Relaxed crystal structures

In7Si2 (P4/mmm), relaxed in r2SCAN:
{"group": "P4/mmm", "cell": {"a": 3.521, "c": 17.642}, "sites": [["In", "1a", 0, 0, 0], ["In", "2g", 0, 0, 0.2432], ["In", "2h", 0.5, 0.5, 0.121], ["In", "2h", 0.5, 0.5, 0.363], ["Si", "2e", 0, 0.5, 0.5]]}

In7Si2 (Cmce), relaxed in r2SCAN:
{"group": "Cmce", "cell": {"a": 3.89, "b": 173.534, "c": 5.409}, "sites": [["Si", "8f", 0, 0.0055, 0.1257], ["Si", "8f", 0, 0.0166, 0.8739], ["Si", "8f", 0, 0.0277, 0.1279], ["Si", "8f", 0, 0.0386, 0.8719], ["In", "8f", 0, 0.053, 0.0279], ["In", "8f", 0, 0.0667, 0.5109], ["In", "8f", 0, 0.0817, 0.0026], ["In", "8f", 0, 0.0965, 0.5003], ["In", "8f", 0, 0.1111, -0.0009], ["In", "8f", 0, 0.1258, 0.4994], ["In", "8f", 0, 0.1403, 0.0001], ["In", "8f", 0, 0.155, 0.5003], ["In", "8f", 0, 0.1696, 0.0004], ["In", "8f", 0, 0.1842, 0.5002], ["In", "8f", 0, 0.1989, 0], ["In", "8f", 0, 0.2135, 0.5], ["In", "8f", 0, 0.2281, 0.0001], ["In", "8f", 0, 0.2427, 0.5001]]}

In7Si2 (Cmcm), relaxed in r2SCAN:
{"group": "Cmcm", "cell": {"a": 3.854, "b": 242.449, "c": 3.882}, "sites": [["Si", "4c", 0, 0.0028, 0.25], ["Si", "4c", 0, 0.5084, 0.25], ["Si", "4c", 0, 0.486, 0.25], ["Si", "4c", 0, 0.9804, 0.25], ["Si", "4c", 0, 0.0252, 0.25], ["Si", "4c", 0, 0.5308, 0.25], ["Si", "4c", 0, 0.4636, 0.25], ["Si", "4c", 0, 0.9581, 0.25], ["In", "4c", 0, 0.0494, 0.25], ["In", "4c", 0, 0.4439, 0.25], ["In", "4c", 0, 0.0632, 0.25], ["In", "4c", 0, 0.4295, 0.25], ["In", "4c", 0, 0.078, 0.25], ["In", "4c", 0, 0.4146, 0.25], ["In", "4c", 0, 0.0927, 0.25], ["In", "4c", 0, 0.4, 0.25], ["In", "4c", 0, 0.1072, 0.25], ["In", "4c", 0, 0.3854, 0.25], ["In", "4c", 0, 0.1219, 0.25], ["In", "4c", 0, 0.3708, 0.25], ["In", "4c", 0, 0.1365, 0.25], ["In", "4c", 0, 0.3561, 0.25], ["In", "4c", 0, 0.1512, 0.25], ["In", "4c", 0, 0.3415, 0.25], ["In", "4c", 0, 0.1658, 0.25], ["In", "4c", 0, 0.3269, 0.25], ["In", "4c", 0, 0.1805, 0.25], ["In", "4c", 0, 0.3122, 0.25], ["In", "4c", 0, 0.1951, 0.25], ["In", "4c", 0, 0.2976, 0.25], ["In", "4c", 0, 0.2097, 0.25], ["In", "4c", 0, 0.2829, 0.25], ["In", "4c", 0, 0.2244, 0.25], ["In", "4c", 0, 0.2683, 0.25], ["In", "4c", 0, 0.239, 0.25], ["In", "4c", 0, 0.2537, 0.25]]}

In7Si2 (P21/c), relaxed in r2SCAN:
{"group": "P2_1/c", "cell": {"a": 75.88, "b": 3.829, "c": 6.394, "beta": 88.58}, "sites": [["Si", "4e", 0.0155, 0.0025, 0.9951], ["Si", "4e", 0.0263, -0.0037, 0.3295], ["Si", "4e", 0.0574, -0.0048, 0.3213], ["Si", "4e", 0.0682, 0.0069, 0.6554], ["In", "4e", 0.1023, 0.1407, 0.6441], ["In", "4e", 0.1293, 0.823, 0.3379], ["In", "4e", 0.161, 0.2173, 0.8583], ["In", "4e", 0.1882, 0.7613, 0.5898], ["In", "4e", 0.2201, 0.2528, 0.5861], ["In", "4e", 0.2473, 0.7495, 0.3266], ["In", "4e", 0.2792, 0.2499, 0.8158], ["In", "4e", 0.3065, 0.7499, 0.558], ["In", "4e", 0.3385, 0.2504, 0.548], ["In", "4e", 0.3657, 0.7496, 0.2893], ["In", "4e", 0.3976, 0.2495, 0.7804], ["In", "4e", 0.4249, 0.749, 0.5218], ["In", "4e", 0.4568, 0.2505, 0.5129], ["In", "4e", 0.484, 0.7506, 0.2546]]}

In7Si2 (P-3m1), relaxed in r2SCAN:
{"group": "P-3m1", "cell": {"a": 3.825, "c": 146.372}, "sites": [["Si", "2c", 0, 0, 0.008], ["Si", "2d", "1/3", "2/3", 0.0135], ["Si", "2d", "1/3", "2/3", 0.0296], ["Si", "2d", "1/3", "2/3", 0.965], ["Si", "2d", "1/3", "2/3", 0.9489], ["Si", "2c", 0, 0, 0.0565], ["Si", "2c", 0, 0, 0.0726], ["Si", "2d", "1/3", "2/3", 0.078], ["In", "2d", "1/3", "2/3", 0.0958], ["In", "2d", "1/3", "2/3", 0.8902], ["In", "2c", 0, 0, 0.1246], ["In", "2d", "1/3", "2/3", 0.1393], ["In", "2d", "1/3", "2/3", 0.846], ["In", "2c", 0, 0, 0.1689], ["In", "2d", "1/3", "2/3", 0.1835], ["In", "2d", "1/3", "2/3", 0.8017], ["In", "2c", 0, 0, 0.213], ["In", "2d", "1/3", "2/3", 0.2277], ["In", "2d", "1/3", "2/3", 0.7576], ["In", "2c", 0, 0, 0.2571], ["In", "2d", "1/3", "2/3", 0.2719], ["In", "2d", "1/3", "2/3", 0.7134], ["In", "2c", 0, 0, 0.3013], ["In", "2d", "1/3", "2/3", 0.316], ["In", "2d", "1/3", "2/3", 0.6693], ["In", "2c", 0, 0, 0.3454], ["In", "2d", "1/3", "2/3", 0.3602], ["In", "2d", "1/3", "2/3", 0.6251], ["In", "2c", 0, 0, 0.3896], ["In", "2d", "1/3", "2/3", 0.4043], ["In", "2d", "1/3", "2/3", 0.581], ["In", "2c", 0, 0, 0.4338], ["In", "2d", "1/3", "2/3", 0.4485], ["In", "2d", "1/3", "2/3", 0.5368], ["In", "2c", 0, 0, 0.4779], ["In", "2d", "1/3", "2/3", 0.4926]]}

In7Si2 (R-3m), relaxed in r2SCAN:
{"group": "R-3m", "cell": {"a": 4.435, "c": 42.539}, "sites": [["Si", "6c", 0, 0, 0.0275], ["In", "6c", 0, 0, 0.3774], ["In", "6c", 0, 0, 0.7572], ["In", "6c", 0, 0, 0.1312], ["In", "3b", 0, 0, 0.5]]}

In7Si2 (P21/m), relaxed in r2SCAN:
{"group": "P2_1/m", "cell": {"a": 6.588, "b": 3.808, "c": 73.705, "beta": 86.75}, "sites": [["Si", "2e", 0.2413, 0.25, 0.0159], ["Si", "2e", 0.5659, 0.25, 0.0272], ["Si", "2e", 0.5474, 0.25, 0.0594], ["Si", "2e", 0.876, 0.25, 0.0697], ["Si", "2e", 0.2622, 0.25, 0.9839], ["Si", "2e", 0.9337, 0.25, 0.9735], ["Si", "2e", 0.9538, 0.25, 0.9416], ["Si", "2e", 0.6289, 0.25, 0.9304], ["In", "2e", 0.8889, 0.25, 0.1054], ["In", "2e", 0.2038, 0.25, 0.1365], ["In", "2e", 0.5345, 0.25, 0.1643], ["In", "2e", 0.8593, 0.25, 0.1943], ["In", "2e", 0.1895, 0.25, 0.2237], ["In", "2e", 0.518, 0.25, 0.2532], ["In", "2e", 0.8445, 0.25, 0.2828], ["In", "2e", 0.1713, 0.25, 0.3121], ["In", "2e", 0.4987, 0.25, 0.3415], ["In", "2e", 0.8258, 0.25, 0.3709], ["In", "2e", 0.1547, 0.25, 0.4002], ["In", "2e", 0.4824, 0.25, 0.4296], ["In", "2e", 0.8102, 0.25, 0.459], ["In", "2e", 0.1374, 0.25, 0.4883], ["In", "2e", 0.4637, 0.25, 0.5177], ["In", "2e", 0.7916, 0.25, 0.5469], ["In", "2e", 0.1188, 0.25, 0.5763], ["In", "2e", 0.4465, 0.25, 0.6056], ["In", "2e", 0.7747, 0.25, 0.6349], ["In", "2e", 0.1011, 0.25, 0.6643], ["In", "2e", 0.4278, 0.25, 0.6935], ["In", "2e", 0.7528, 0.25, 0.723], ["In", "2e", 0.0787, 0.25, 0.7522], ["In", "2e", 0.4064, 0.25, 0.7814], ["In", "2e", 0.7276, 0.25, 0.8111], ["In", "2e", 0.0618, 0.25, 0.8397], ["In", "2e", 0.3659, 0.25, 0.8709], ["In", "2e", 0.7204, 0.25, 0.8954]]}

In (Cmcm), relaxed in r2SCAN:
{"group": "Cmcm", "cell": {"a": 3.128, "b": 9.099, "c": 3.776}, "sites": [["In", "4c", 0, 0.1338, 0.25]]}
